Relaxed structures: Cu9In4 with Sb on 3 of 16 In sites

The cell and atoms relaxed within their starting symmetry. The learned potential PET-MAD chose the sites of any additives.

The crystal (Cu36In13Sb3), relaxed in r2SCAN:
{"group": "R3m", "cell": {"a": 12.946, "c": 15.787}, "sites": [["Cu", "3a", 0, 0, 0.1621], ["Cu", "3a", 0, 0, 0.4012], ["Cu", "3a", 0, 0, 0.6684], ["Cu", "9b", 0.0641, 0.1282, 0.5317], ["Cu", "9b", 0.0958, 0.5479, 0.8783], ["Cu", "9b", 0.0989, 0.5494, 0.5409], ["Cu", "9b", 0.1035, 0.5518, 0.0511], ["Cu", "9b", 0.2045, 0.1023, 0.7725], ["Cu", "9b", 0.2146, 0.4291, 0.7841], ["Cu", "9b", 0.2165, 0.1083, 0.9461], ["Cu", "9b", 0.2174, 0.4348, 0.283], ["Cu", "9b", 0.2201, 0.4402, 0.1096], ["Cu", "18c", 0.0156, 0.3415, 0.0116], ["In", "3a", 0, 0, 0.8567], ["In", "9b", 0.1058, 0.5529, 0.3597], ["In", "9b", 0.1819, 0.091, 0.2815], ["In", "18c", 0.015, 0.3735, 0.1817], ["Sb", "9b", 0.0978, 0.1956, 0.0454]]}
